Relaxed structures from a DFT study of Ag substituting for Mo at the (112)[1-10] symmetric tilt grain boundary in C11b MoSi2

They can include metastable forms and reference structures, such as a clean host or a free molecule. Learned potentials proposed many of the starting structures, and made any amorphous part.

A periodic cell (1 Ag, 26 Mo and 54 Si atoms), relaxed in r2SCAN:
81
Lattice="9.6053 0 0 0 9.6053 0 4.8027 4.8027 11.7272" pbc="T T T"
Mo 3.233 0.003 0.002
Mo 6.371 0.003 0.001
Ag 9.605 0.009 0.001
Mo 0 3.236 0.001
Mo 3.21 3.214 0.001
Mo 6.395 3.214 0.001
Mo 0 6.374 0.002
Mo 3.21 6.398 0.001
Mo 6.395 6.398 0.001
Si 4.802 1.612 1.301
Si 1.654 1.656 1.301
Si 7.951 1.657 1.301
Si 1.609 4.806 1.301
Si 4.802 4.806 1.286
Si 7.996 4.806 1.301
Si 1.651 7.956 1.3
Si 4.802 8 1.301
Si 7.954 7.956 1.3
Si 3.211 3.215 2.634
Si 6.394 3.215 2.634
Si 9.605 3.206 2.615
Si 3.211 6.398 2.633
Si 6.394 6.398 2.634
Si 9.605 6.405 2.614
Si 3.203 9.608 2.615
Si 6.402 9.608 2.614
Si 9.605 9.608 2.703
Mo 1.601 1.604 3.903
Mo 4.802 1.606 3.917
Mo 8.004 1.604 3.902
Mo 4.802 4.806 3.917
Mo 8.002 4.806 3.917
Mo 11.208 4.806 3.917
Mo 1.601 8.008 3.903
Mo 4.802 8.006 3.917
Mo 8.004 8.008 3.903
Si 3.197 3.201 5.202
Si 6.408 3.201 5.203
Si 9.605 3.209 5.199
Si 3.197 6.411 5.202
Si 6.408 6.411 5.202
Si 9.605 6.403 5.199
Si 3.205 9.608 5.199
Si 6.399 9.609 5.199
Si 9.605 9.609 5.211
Si 4.803 4.806 6.519
Si 8.008 4.806 6.531
Si 11.202 4.806 6.531
Si 4.802 8.011 6.531
Si 8 8.003 6.528
Si 11.21 8.003 6.528
Si 4.802 11.206 6.531
Si 8 11.214 6.527
Si 11.211 11.214 6.528
Mo 6.403 3.205 7.827
Mo 9.605 3.203 7.813
Mo 12.807 3.205 7.827
Mo 6.403 6.407 7.827
Mo 9.605 6.409 7.813
Mo 12.807 6.407 7.828
Mo 3.2 9.608 7.813
Mo 6.405 9.608 7.813
Mo 9.605 9.608 7.813
Si 4.803 4.806 9.027
Si 8.005 4.806 9.116
Si 11.205 4.806 9.115
Si 4.802 8.008 9.115
Si 8.014 8.017 9.096
Si 11.196 8.017 9.096
Si 4.802 11.208 9.116
Si 8.013 11.201 9.096
Si 11.197 11.201 9.096
Si 9.605 6.415 10.429
Si 6.456 6.459 10.429
Si 12.754 6.459 10.429
Si 6.411 9.608 10.429
Si 9.605 9.609 10.444
Si 12.799 9.609 10.429
Si 6.454 12.759 10.43
Si 9.605 12.802 10.429
Si 12.756 12.759 10.43

A periodic cell (1 Ag, 55 Mo and 112 Si atoms), relaxed in r2SCAN with the first 20 atoms held:
168
Lattice="9.056 0 0 4.528 9.0347 0 0 0 28.2001" pbc="T T T"
Mo 1.132 0.516 0
Mo 5.66 0.516 0
Mo 5.66 5.033 0
Mo 10.188 5.033 0
Si 3.396 4.014 1.13
Si 7.924 4.014 1.13
Si 7.924 8.532 1.13
Si 12.452 8.532 1.13
Si 5.66 2.734 1.343
Si 10.188 2.734 1.343
Si 5.66 7.251 1.343
Si 10.188 7.251 1.343
Si 5.66 2.734 26.857
Si 10.188 2.734 26.857
Si 5.66 7.251 26.857
Si 10.188 7.251 26.857
Si 3.396 4.014 27.07
Si 7.924 4.014 27.07
Si 7.924 8.532 27.07
Si 12.452 8.532 27.07
Mo 3.396 1.692 2.196
Mo 7.924 1.692 2.196
Mo 3.396 6.21 2.196
Mo 7.924 6.21 2.196
Si 1.132 0.557 2.739
Si 5.661 0.557 2.739
Si 5.66 5.075 2.739
Si 10.188 5.075 2.739
Si 3.396 3.956 3.549
Si 7.924 3.955 3.55
Si 7.924 8.473 3.549
Si 12.452 8.473 3.55
Mo 5.66 2.82 4.082
Mo 10.189 2.82 4.082
Mo 5.66 7.337 4.082
Mo 10.188 7.337 4.082
Si 3.397 1.7 4.731
Si 7.925 1.7 4.734
Si 3.397 6.218 4.733
Si 7.925 6.217 4.733
Si 1.133 0.55 5.399
Si 5.661 0.55 5.399
Si 5.661 5.068 5.399
Si 10.188 5.068 5.399
Mo 3.397 3.952 6.075
Mo 7.925 3.953 6.077
Mo 7.925 8.47 6.074
Mo 12.453 8.47 6.078
Si 5.662 2.831 6.687
Si 10.188 2.831 6.687
Si 5.66 7.349 6.689
Si 10.189 7.349 6.689
Si 3.397 1.679 7.372
Si 7.925 1.684 7.383
Si 3.397 6.202 7.379
Si 7.925 6.201 7.379
Mo 1.132 0.561 7.997
Mo 5.662 0.561 7.997
Mo 5.659 5.082 7.995
Mo 10.19 5.082 7.995
Si 3.397 3.965 8.664
Si 7.925 3.97 8.672
Si 7.925 8.482 8.67
Si 12.453 8.483 8.676
Si 5.662 2.815 9.329
Si 10.187 2.815 9.328
Si 5.662 7.332 9.337
Si 10.187 7.332 9.337
Mo 3.397 1.69 9.982
Mo 7.925 1.693 9.992
Mo 3.397 6.206 10.004
Mo 7.925 6.222 9.983
Si 1.128 0.556 10.534
Si 5.666 0.556 10.534
Si 5.667 5.074 10.537
Si 10.182 5.074 10.537
Si 3.396 3.936 11.285
Si 7.925 3.967 11.332
Si 7.925 8.464 11.331
Si 12.453 8.484 11.349
Mo 5.681 2.816 11.848
Mo 10.169 2.815 11.846
Mo 5.666 7.337 11.881
Mo 10.184 7.337 11.881
Si 3.396 1.727 12.642
Si 7.926 1.768 12.746
Si 3.398 6.337 12.692
Si 7.927 6.305 12.738
Si 1.149 0.517 12.969
Si 5.644 0.517 12.969
Si 5.748 5.034 12.975
Si 10.109 5.032 12.976
Ag 3.417 3.872 14.1
Mo 7.926 3.967 14.1
Mo 7.926 8.517 14.1
Mo 12.454 8.508 14.1
Si 1.15 0.517 15.231
Si 5.644 0.517 15.231
Si 5.748 5.034 15.225
Si 10.108 5.032 15.224
Si 7.925 1.768 15.453
Si 3.398 6.337 15.507
Si 7.927 6.305 15.462
Si 3.396 1.727 15.558
Mo 5.666 7.337 16.319
Mo 10.184 7.337 16.319
Mo 5.681 2.816 16.352
Mo 10.169 2.815 16.354
Si 3.396 3.936 16.915
Si 7.925 3.967 16.868
Si 7.925 8.464 16.869
Si 12.453 8.484 16.851
Si 1.128 0.556 17.666
Si 5.666 0.556 17.666
Si 5.667 5.074 17.663
Si 10.182 5.074 17.663
Mo 3.397 1.69 18.217
Mo 7.925 1.693 18.208
Mo 3.397 6.206 18.196
Mo 7.925 6.222 18.217
Si 5.662 2.815 18.871
Si 10.187 2.814 18.872
Si 5.663 7.332 18.863
Si 10.187 7.332 18.863
Si 3.397 3.965 19.535
Si 7.925 3.97 19.528
Si 7.925 8.482 19.53
Si 12.453 8.483 19.524
Mo 1.132 0.561 20.203
Mo 5.662 0.561 20.203
Mo 5.659 5.082 20.205
Mo 10.19 5.082 20.205
Si 3.397 1.679 20.828
Si 7.925 1.684 20.817
Si 3.397 6.202 20.821
Si 7.925 6.201 20.821
Si 5.662 2.831 21.512
Si 10.188 2.831 21.513
Si 5.661 7.349 21.511
Si 10.189 7.349 21.511
Mo 3.397 3.952 22.124
Mo 7.925 3.953 22.123
Mo 7.925 8.47 22.126
Mo 12.453 8.47 22.122
Si 1.133 0.55 22.8
Si 5.661 0.55 22.8
Si 5.661 5.068 22.801
Si 10.188 5.068 22.801
Si 3.397 1.7 23.469
Si 7.925 1.7 23.466
Si 3.396 6.218 23.467
Si 7.925 6.217 23.467
Mo 5.66 2.82 24.118
Mo 10.189 2.82 24.118
Mo 5.66 7.337 24.118
Mo 10.188 7.337 24.118
Si 3.396 3.956 24.651
Si 7.924 3.955 24.65
Si 7.924 8.472 24.651
Si 12.452 8.473 24.65
Si 1.132 0.557 25.461
Si 5.661 0.557 25.461
Si 5.66 5.075 25.461
Si 10.188 5.075 25.461
Mo 3.396 1.692 26.005
Mo 7.924 1.692 26.004
Mo 3.396 6.21 26.004
Mo 7.924 6.21 26.004

A periodic cell (1 Ag, 55 Mo and 112 Si atoms), relaxed in r2SCAN with the first 20 atoms held:
168
Lattice="9.056 0 0 4.528 9.0347 0 0 0 28.2001" pbc="T T T"
Mo 1.132 0.516 0
Mo 5.66 0.516 0
Mo 5.66 5.033 0
Mo 10.188 5.033 0
Si 3.396 4.014 1.13
Si 7.924 4.014 1.13
Si 7.924 8.532 1.13
Si 12.452 8.532 1.13
Si 5.66 2.734 1.343
Si 10.188 2.734 1.343
Si 5.66 7.251 1.343
Si 10.188 7.251 1.343
Si 5.66 2.734 26.857
Si 10.188 2.734 26.857
Si 5.66 7.251 26.857
Si 10.188 7.251 26.857
Si 3.396 4.014 27.07
Si 7.924 4.014 27.07
Si 7.924 8.532 27.07
Si 12.452 8.532 27.07
Mo 3.396 1.692 2.205
Mo 7.924 1.692 2.204
Mo 3.396 6.209 2.204
Mo 7.924 6.209 2.205
Si 1.132 0.557 2.737
Si 5.66 0.557 2.74
Si 5.66 5.075 2.738
Si 10.188 5.077 2.74
Si 3.397 3.957 3.554
Si 7.923 3.957 3.554
Si 7.924 8.472 3.553
Si 12.452 8.472 3.553
Mo 5.66 2.821 4.096
Mo 10.188 2.821 4.093
Mo 5.66 7.339 4.092
Mo 10.188 7.34 4.095
Si 3.398 1.702 4.737
Si 7.922 1.702 4.737
Si 3.394 6.22 4.739
Si 7.926 6.22 4.739
Si 1.132 0.545 5.398
Si 5.66 0.552 5.408
Si 5.66 5.067 5.403
Si 10.188 5.071 5.406
Mo 3.395 3.959 6.09
Mo 7.925 3.959 6.09
Mo 7.928 8.473 6.092
Mo 12.448 8.473 6.092
Si 5.66 2.84 6.697
Si 10.188 2.835 6.669
Si 5.66 7.347 6.685
Si 10.188 7.356 6.699
Si 3.399 1.688 7.384
Si 7.921 1.688 7.384
Si 3.398 6.203 7.39
Si 7.921 6.203 7.39
Mo 1.132 0.56 7.999
Mo 5.66 0.577 8.029
Mo 5.66 5.09 8.011
Mo 10.188 5.077 8.039
Si 3.397 3.969 8.693
Si 7.922 3.969 8.692
Si 7.925 8.488 8.683
Si 12.451 8.488 8.683
Si 10.188 2.776 9.225
Si 5.66 7.321 9.335
Si 5.66 2.829 9.35
Si 10.188 7.366 9.356
Mo 3.385 1.711 10.004
Mo 7.934 1.711 10.004
Mo 3.387 6.212 10.017
Mo 7.932 6.212 10.017
Si 1.131 0.504 10.502
Si 5.66 5.092 10.542
Si 10.188 5.177 10.532
Si 5.66 0.579 10.56
Si 3.457 3.986 11.381
Si 7.861 3.986 11.381
Si 7.921 8.501 11.366
Si 12.454 8.501 11.367
Ag 10.186 2.71 11.856
Mo 5.66 2.836 11.893
Mo 5.66 7.358 11.884
Mo 10.188 7.357 11.898
Si 3.476 1.792 12.806
Si 7.841 1.792 12.806
Si 3.394 6.311 12.787
Si 7.926 6.311 12.788
Si 10.188 5.006 12.94
Si 1.132 0.429 13.022
Si 5.659 0.494 12.991
Si 5.659 5.048 12.978
Mo 3.501 4.053 14.111
Mo 7.818 4.053 14.113
Mo 7.918 8.548 14.095
Mo 12.457 8.548 14.094
Si 10.187 5.023 15.206
Si 1.131 0.546 15.266
Si 5.659 0.531 15.258
Si 5.659 5.028 15.252
Si 3.4 1.818 15.461
Si 7.919 1.818 15.461
Si 3.398 6.32 15.453
Si 7.921 6.32 15.453
Mo 5.659 2.832 16.327
Mo 10.187 2.844 16.313
Mo 5.659 7.368 16.31
Mo 10.187 7.356 16.291
Si 3.4 3.979 16.861
Si 7.918 3.98 16.862
Si 7.922 8.492 16.855
Si 12.452 8.492 16.855
Si 1.131 0.573 17.678
Si 5.659 0.576 17.67
Si 5.659 5.1 17.668
Si 10.187 5.095 17.655
Mo 3.394 1.713 18.197
Mo 7.924 1.712 18.197
Mo 3.394 6.232 18.195
Mo 7.925 6.232 18.195
Si 10.187 7.346 18.844
Si 5.659 2.831 18.862
Si 10.187 2.831 18.852
Si 5.659 7.348 18.854
Si 3.395 3.981 19.52
Si 7.923 3.981 19.52
Si 7.923 8.497 19.52
Si 12.451 8.497 19.52
Mo 1.131 0.576 20.197
Mo 5.659 0.576 20.193
Mo 5.659 5.095 20.195
Mo 10.187 5.094 20.191
Si 3.394 1.695 20.812
Si 7.924 1.695 20.812
Si 3.394 6.214 20.81
Si 7.924 6.214 20.81
Si 5.659 2.843 21.505
Si 10.187 2.844 21.503
Si 5.659 7.361 21.504
Si 10.187 7.36 21.502
Mo 3.395 3.963 22.116
Mo 7.923 3.963 22.116
Mo 7.924 8.48 22.116
Mo 12.451 8.48 22.116
Si 1.131 0.558 22.795
Si 5.659 0.558 22.794
Si 5.659 5.076 22.794
Si 10.187 5.076 22.793
Si 3.396 1.708 23.461
Si 7.923 1.708 23.461
Si 3.395 6.226 23.461
Si 7.924 6.226 23.461
Mo 5.66 2.826 24.113
Mo 10.188 2.826 24.113
Mo 5.66 7.343 24.113
Mo 10.188 7.343 24.113
Si 3.396 3.961 24.647
Si 7.924 3.961 24.647
Si 7.924 8.478 24.647
Si 12.451 8.478 24.647
Si 1.132 0.562 25.456
Si 5.66 0.562 25.456
Si 5.66 5.079 25.456
Si 10.188 5.079 25.456
Mo 3.396 1.695 26.001
Mo 7.924 1.694 26.001
Mo 3.396 6.212 26.001
Mo 7.924 6.212 26.001

A periodic cell (56 Mo and 112 Si atoms), relaxed in r2SCAN with the first 20 atoms held:
168
Lattice="9.056 0 0 4.528 9.0347 0 0 0 28.2001" pbc="T T T"
Mo 1.132 0.516 0
Mo 5.66 0.516 0
Mo 5.66 5.033 0
Mo 10.188 5.033 0
Si 3.396 4.014 1.13
Si 7.924 4.014 1.13
Si 7.924 8.532 1.13
Si 12.452 8.532 1.13
Si 5.66 2.734 1.343
Si 10.188 2.734 1.343
Si 5.66 7.251 1.343
Si 10.188 7.251 1.343
Si 5.66 2.734 26.857
Si 10.188 2.734 26.857
Si 5.66 7.251 26.857
Si 10.188 7.251 26.857
Si 3.396 4.014 27.07
Si 7.924 4.014 27.07
Si 7.924 8.532 27.07
Si 12.452 8.532 27.07
Mo 3.396 1.693 2.201
Mo 7.924 1.693 2.201
Mo 3.396 6.21 2.201
Mo 7.924 6.21 2.201
Si 1.132 0.559 2.746
Si 5.66 0.559 2.746
Si 5.66 5.076 2.746
Si 10.188 5.076 2.746
Si 3.396 3.956 3.556
Si 7.924 3.956 3.556
Si 7.924 8.473 3.556
Si 12.452 8.473 3.556
Mo 5.66 2.821 4.091
Mo 10.188 2.821 4.091
Mo 5.66 7.338 4.091
Mo 10.188 7.338 4.091
Si 3.396 1.702 4.743
Si 7.924 1.702 4.743
Si 3.396 6.219 4.743
Si 7.924 6.219 4.743
Si 1.132 0.551 5.412
Si 5.66 0.551 5.412
Si 5.66 5.069 5.412
Si 10.188 5.069 5.412
Mo 3.396 3.954 6.088
Mo 7.924 3.954 6.088
Mo 7.924 8.472 6.088
Mo 12.452 8.472 6.088
Si 5.66 2.834 6.703
Si 10.188 2.834 6.703
Si 5.66 7.351 6.703
Si 10.188 7.351 6.703
Si 3.396 1.685 7.397
Si 7.924 1.686 7.397
Si 3.396 6.203 7.397
Si 7.924 6.203 7.397
Mo 1.132 0.565 8.012
Mo 5.66 0.565 8.012
Mo 5.66 5.082 8.012
Mo 10.188 5.082 8.012
Si 3.396 3.967 8.688
Si 7.924 3.968 8.689
Si 7.924 8.485 8.688
Si 12.452 8.485 8.688
Si 5.66 2.817 9.356
Si 10.188 2.817 9.357
Si 5.66 7.335 9.357
Si 10.188 7.335 9.357
Mo 3.396 1.698 10.009
Mo 7.924 1.698 10.009
Mo 3.396 6.216 10.009
Mo 7.924 6.216 10.009
Si 1.132 0.563 10.544
Si 5.66 0.563 10.544
Si 5.66 5.08 10.544
Si 10.188 5.08 10.544
Si 3.396 3.96 11.354
Si 7.924 3.96 11.354
Si 7.924 8.478 11.354
Si 12.452 8.477 11.354
Mo 5.66 2.826 11.898
Mo 10.188 2.826 11.898
Mo 5.66 7.343 11.899
Mo 10.188 7.343 11.899
Si 3.396 1.784 12.758
Si 7.924 1.784 12.758
Si 3.396 6.302 12.758
Si 7.924 6.302 12.758
Si 1.132 0.505 12.97
Si 5.66 0.505 12.97
Si 5.66 5.022 12.97
Si 10.188 5.022 12.97
Mo 3.395 4.004 14.1
Mo 7.923 4.003 14.1
Mo 7.923 8.52 14.1
Mo 12.451 8.521 14.1
Si 1.132 0.505 15.23
Si 5.66 0.505 15.23
Si 5.66 5.022 15.23
Si 10.188 5.022 15.23
Si 3.396 1.784 15.442
Si 7.924 1.784 15.442
Si 3.396 6.302 15.442
Si 7.924 6.302 15.442
Mo 5.66 2.826 16.301
Mo 10.188 2.826 16.301
Mo 5.66 7.343 16.301
Mo 10.188 7.343 16.301
Si 3.396 3.96 16.846
Si 7.924 3.96 16.846
Si 7.924 8.477 16.846
Si 12.452 8.477 16.846
Si 1.132 0.563 17.656
Si 5.66 0.563 17.656
Si 5.66 5.08 17.656
Si 10.188 5.08 17.656
Mo 3.396 1.698 18.191
Mo 7.924 1.698 18.191
Mo 3.396 6.216 18.191
Mo 7.924 6.216 18.191
Si 5.66 2.817 18.843
Si 10.188 2.817 18.843
Si 5.66 7.335 18.843
Si 10.188 7.335 18.843
Si 3.396 3.967 19.512
Si 7.924 3.968 19.511
Si 7.924 8.485 19.512
Si 12.452 8.485 19.512
Mo 1.132 0.565 20.188
Mo 5.66 0.565 20.188
Mo 5.66 5.082 20.188
Mo 10.188 5.082 20.188
Si 3.396 1.685 20.803
Si 7.924 1.686 20.803
Si 3.396 6.203 20.803
Si 7.924 6.203 20.803
Si 5.66 2.834 21.497
Si 10.188 2.834 21.497
Si 5.66 7.351 21.497
Si 10.188 7.351 21.497
Mo 3.396 3.954 22.112
Mo 7.924 3.954 22.112
Mo 7.924 8.472 22.112
Mo 12.452 8.472 22.112
Si 1.132 0.551 22.788
Si 5.66 0.551 22.788
Si 5.66 5.069 22.788
Si 10.188 5.069 22.788
Si 3.396 1.702 23.457
Si 7.924 1.702 23.457
Si 3.396 6.219 23.457
Si 7.924 6.219 23.457
Mo 5.66 2.821 24.109
Mo 10.188 2.821 24.109
Mo 5.66 7.338 24.109
Mo 10.188 7.338 24.109
Si 3.396 3.956 24.644
Si 7.924 3.956 24.644
Si 7.924 8.473 24.644
Si 12.452 8.473 24.644
Si 1.132 0.559 25.454
Si 5.66 0.559 25.454
Si 5.66 5.076 25.454
Si 10.188 5.076 25.454
Mo 3.396 1.693 25.998
Mo 7.924 1.693 25.998
Mo 3.396 6.21 25.999
Mo 7.924 6.21 25.999

A slab (1 Ag, 55 Mo and 112 Si atoms), relaxed in r2SCAN with the first 20 atoms held:
168
Lattice="9.056 0 0 4.528 9.0347 0 0 0 40.27" pbc="T T F"
Si 5.659 2.78 17.809
Si 10.187 2.78 17.809
Si 5.659 7.297 17.809
Si 10.187 7.297 17.809
Si 3.395 4.061 18.023
Si 7.923 4.061 18.023
Si 7.923 8.578 18.023
Si 12.451 8.578 18.023
Mo 1.131 0.563 19.155
Mo 5.659 0.563 19.155
Mo 5.659 5.081 19.155
Mo 10.187 5.081 19.155
Si 3.395 4.065 20.284
Si 7.923 4.065 20.284
Si 7.923 8.582 20.284
Si 12.451 8.582 20.284
Si 5.659 2.782 20.499
Si 10.187 2.782 20.499
Si 5.659 7.3 20.499
Si 10.187 7.3 20.499
Si 3.394 2.14 6.499
Si 7.923 2.14 6.499
Si 3.395 6.657 6.498
Si 7.923 6.657 6.498
Mo 5.659 2.81 7.292
Mo 10.187 2.81 7.292
Mo 5.659 7.328 7.292
Mo 10.187 7.327 7.292
Si 3.395 3.994 7.931
Si 7.923 3.994 7.931
Si 7.923 8.512 7.931
Si 12.451 8.512 7.931
Si 1.131 0.598 8.425
Si 5.659 0.598 8.425
Si 5.659 5.116 8.425
Si 10.187 5.116 8.425
Mo 3.395 1.733 9.191
Mo 7.923 1.733 9.191
Mo 3.395 6.25 9.191
Mo 7.923 6.25 9.191
Si 5.659 2.847 9.805
Si 10.187 2.847 9.805
Si 5.659 7.364 9.805
Si 10.187 7.364 9.805
Si 3.395 3.994 10.471
Si 7.923 3.994 10.471
Si 7.923 8.512 10.471
Si 12.451 8.512 10.471
Mo 1.131 0.602 11.131
Mo 5.659 0.602 11.131
Mo 5.659 5.119 11.131
Mo 10.187 5.119 11.131
Si 3.395 1.726 11.763
Si 7.923 1.726 11.763
Si 3.395 6.243 11.763
Si 7.923 6.243 11.763
Si 5.659 2.869 12.448
Si 10.187 2.869 12.448
Si 5.659 7.386 12.448
Si 10.187 7.386 12.448
Mo 3.395 3.998 13.074
Mo 7.923 3.998 13.074
Mo 7.923 8.515 13.074
Mo 12.451 8.515 13.074
Si 1.131 0.598 13.729
Si 5.659 0.598 13.729
Si 5.659 5.116 13.729
Si 10.187 5.116 13.729
Si 3.395 1.744 14.412
Si 7.923 1.744 14.412
Si 3.395 6.261 14.412
Si 7.923 6.261 14.412
Mo 5.659 2.867 15.065
Mo 10.187 2.867 15.065
Mo 5.659 7.384 15.065
Mo 10.187 7.384 15.065
Si 3.395 4.002 15.598
Si 7.923 4.002 15.598
Si 7.923 8.519 15.598
Si 12.451 8.519 15.598
Si 1.131 0.605 16.401
Si 5.659 0.605 16.401
Si 5.659 5.122 16.401
Si 10.187 5.122 16.401
Mo 3.395 1.739 16.956
Mo 7.923 1.739 16.956
Mo 3.395 6.256 16.955
Mo 7.923 6.256 16.955
Mo 3.395 1.741 21.355
Mo 7.923 1.741 21.357
Mo 3.395 6.259 21.357
Mo 7.923 6.258 21.356
Si 1.13 0.606 21.903
Si 5.659 0.606 21.903
Si 5.659 5.124 21.903
Si 10.186 5.124 21.903
Si 3.395 4.004 22.708
Si 7.923 4.003 22.71
Si 7.923 8.52 22.709
Si 12.451 8.52 22.711
Mo 5.659 2.868 23.248
Mo 10.186 2.868 23.248
Mo 5.659 7.385 23.247
Mo 10.186 7.385 23.247
Si 3.394 1.747 23.893
Si 7.922 1.747 23.898
Si 3.394 6.266 23.898
Si 7.922 6.264 23.897
Si 1.129 0.599 24.576
Si 5.66 0.599 24.576
Si 5.659 5.118 24.574
Si 10.186 5.118 24.574
Mo 3.394 4.002 25.238
Mo 7.922 4 25.244
Mo 7.922 8.516 25.238
Mo 12.45 8.517 25.242
Si 5.66 2.878 25.859
Si 10.184 2.878 25.859
Si 5.656 7.398 25.863
Si 10.188 7.398 25.863
Si 3.394 1.722 26.532
Si 7.922 6.246 26.541
Si 7.922 1.73 26.552
Si 3.394 6.253 26.55
Mo 1.123 0.609 27.179
Mo 5.665 0.609 27.179
Mo 5.657 5.13 27.181
Mo 10.187 5.13 27.181
Si 3.394 4.007 27.807
Si 7.922 4.006 27.838
Si 7.922 8.519 27.828
Si 12.45 8.531 27.846
Si 5.656 2.856 28.501
Si 10.188 2.856 28.501
Si 5.658 7.378 28.507
Si 10.186 7.378 28.507
Mo 3.394 1.722 29.109
Mo 7.922 6.248 29.138
Mo 7.922 1.751 29.167
Mo 3.394 6.255 29.167
Si 1.126 0.615 29.812
Si 5.662 0.615 29.812
Si 5.658 5.141 29.811
Si 10.186 5.141 29.812
Si 3.394 3.961 30.336
Si 7.922 8.47 30.45
Si 7.922 3.983 30.473
Si 12.45 8.53 30.488
Mo 5.602 2.874 31.091
Mo 10.243 2.875 31.091
Mo 5.649 7.386 31.087
Mo 10.195 7.387 31.087
Si 3.394 1.62 31.67
Si 7.922 6.282 31.828
Si 7.922 1.771 31.863
Si 3.394 6.344 31.866
Si 1.145 0.669 32.43
Si 5.644 0.668 32.428
Si 5.725 5.136 32.374
Si 10.119 5.136 32.374
Ag 3.394 3.931 32.958
Mo 7.922 3.993 32.97
Mo 7.923 8.463 32.97
Mo 12.45 8.535 32.991
Si 5.713 3.137 33.775
Si 10.13 3.134 33.774
Si 5.653 7.772 33.77
Si 10.193 7.773 33.77

A slab (56 Mo and 112 Si atoms), relaxed in r2SCAN with the first 20 atoms held:
168
Lattice="9.056 0 0 4.528 9.0347 0 0 0 40.27" pbc="T T F"
Si 5.659 2.78 17.809
Si 10.187 2.78 17.809
Si 5.659 7.297 17.809
Si 10.187 7.297 17.809
Si 3.395 4.061 18.023
Si 7.923 4.061 18.023
Si 7.923 8.578 18.023
Si 12.451 8.578 18.023
Mo 1.131 0.563 19.155
Mo 5.659 0.563 19.155
Mo 5.659 5.081 19.155
Mo 10.187 5.081 19.155
Si 3.395 4.065 20.284
Si 7.923 4.065 20.284
Si 7.923 8.582 20.284
Si 12.451 8.582 20.284
Si 5.659 2.782 20.499
Si 10.187 2.782 20.499
Si 5.659 7.3 20.499
Si 10.187 7.3 20.499
Si 3.395 2.137 6.498
Si 7.923 2.137 6.498
Si 3.395 6.655 6.498
Si 7.923 6.655 6.498
Mo 5.659 2.808 7.292
Mo 10.187 2.808 7.292
Mo 5.659 7.325 7.292
Mo 10.187 7.325 7.292
Si 3.395 3.992 7.931
Si 7.923 3.992 7.931
Si 7.923 8.509 7.931
Si 12.451 8.509 7.931
Si 1.131 0.596 8.425
Si 5.659 0.596 8.425
Si 5.659 5.113 8.425
Si 10.187 5.113 8.425
Mo 3.395 1.731 9.191
Mo 7.923 1.731 9.191
Mo 3.395 6.248 9.191
Mo 7.923 6.248 9.191
Si 5.659 2.845 9.805
Si 10.187 2.845 9.805
Si 5.659 7.362 9.805
Si 10.187 7.362 9.805
Si 3.395 3.992 10.47
Si 7.923 3.992 10.47
Si 7.923 8.51 10.47
Si 12.451 8.51 10.47
Mo 1.131 0.6 11.131
Mo 5.659 0.6 11.131
Mo 5.659 5.117 11.131
Mo 10.187 5.117 11.131
Si 3.395 1.724 11.763
Si 7.923 1.724 11.763
Si 3.395 6.241 11.763
Si 7.923 6.241 11.763
Si 5.659 2.867 12.448
Si 10.187 2.867 12.448
Si 5.659 7.384 12.448
Si 10.187 7.384 12.448
Mo 3.395 3.996 13.073
Mo 7.923 3.996 13.073
Mo 7.923 8.513 13.073
Mo 12.451 8.513 13.073
Si 1.131 0.597 13.729
Si 5.659 0.597 13.729
Si 5.659 5.114 13.729
Si 10.187 5.114 13.729
Si 3.395 1.742 14.412
Si 7.923 1.742 14.412
Si 3.395 6.26 14.412
Si 7.923 6.26 14.412
Mo 5.659 2.866 15.064
Mo 10.187 2.866 15.064
Mo 5.659 7.383 15.064
Mo 10.187 7.383 15.064
Si 3.395 4.001 15.598
Si 7.923 4.001 15.598
Si 7.923 8.518 15.598
Si 12.451 8.518 15.598
Si 1.131 0.604 16.402
Si 5.659 0.604 16.402
Si 5.659 5.122 16.402
Si 10.187 5.122 16.402
Mo 3.395 1.738 16.955
Mo 7.923 1.738 16.955
Mo 3.395 6.256 16.955
Mo 7.923 6.256 16.955
Mo 3.395 1.741 21.355
Mo 7.923 1.741 21.355
Mo 3.395 6.258 21.355
Mo 7.923 6.258 21.355
Si 1.131 0.606 21.903
Si 5.659 0.606 21.903
Si 5.659 5.124 21.903
Si 10.187 5.124 21.903
Si 3.395 4.003 22.71
Si 7.923 4.003 22.71
Si 7.923 8.521 22.71
Si 12.451 8.521 22.71
Mo 5.659 2.868 23.245
Mo 10.187 2.868 23.245
Mo 5.659 7.386 23.245
Mo 10.187 7.386 23.245
Si 3.395 1.748 23.897
Si 7.923 1.748 23.897
Si 3.395 6.265 23.897
Si 7.923 6.265 23.897
Si 1.131 0.6 24.573
Si 5.659 0.6 24.573
Si 5.659 5.117 24.573
Si 10.187 5.117 24.573
Mo 3.395 4.001 25.239
Mo 7.923 4.001 25.239
Mo 7.923 8.518 25.239
Mo 12.451 8.518 25.239
Si 5.659 2.878 25.86
Si 10.187 2.878 25.86
Si 5.659 7.395 25.86
Si 10.187 7.395 25.86
Si 3.395 1.73 26.546
Si 7.923 1.73 26.546
Si 3.395 6.247 26.546
Si 7.923 6.247 26.546
Mo 1.131 0.61 27.176
Mo 5.659 0.61 27.176
Mo 5.659 5.128 27.176
Mo 10.187 5.128 27.176
Si 3.395 4.003 27.838
Si 7.923 4.003 27.838
Si 7.923 8.52 27.838
Si 12.451 8.52 27.838
Si 5.659 2.855 28.502
Si 10.187 2.855 28.502
Si 5.659 7.372 28.502
Si 10.187 7.372 28.502
Mo 3.395 1.733 29.139
Mo 7.923 1.733 29.139
Mo 3.395 6.251 29.14
Mo 7.923 6.251 29.139
Si 1.131 0.607 29.79
Si 5.659 0.607 29.79
Si 5.659 5.125 29.79
Si 10.187 5.125 29.79
Si 3.395 3.979 30.468
Si 7.923 3.979 30.468
Si 7.923 8.497 30.468
Si 12.451 8.497 30.468
Mo 5.659 2.864 31.075
Mo 10.187 2.864 31.075
Mo 5.659 7.381 31.075
Mo 10.187 7.381 31.075
Si 3.395 1.731 31.846
Si 7.923 1.731 31.846
Si 3.395 6.249 31.846
Si 7.923 6.249 31.846
Si 1.131 0.608 32.333
Si 5.66 0.608 32.333
Si 5.66 5.125 32.333
Si 10.188 5.125 32.333
Mo 3.395 3.942 32.977
Mo 7.923 3.943 32.977
Mo 7.923 8.461 32.977
Mo 12.451 8.461 32.977
Si 5.659 3.274 33.77
Si 10.187 3.274 33.77
Si 5.659 7.792 33.77
Si 10.187 7.792 33.77
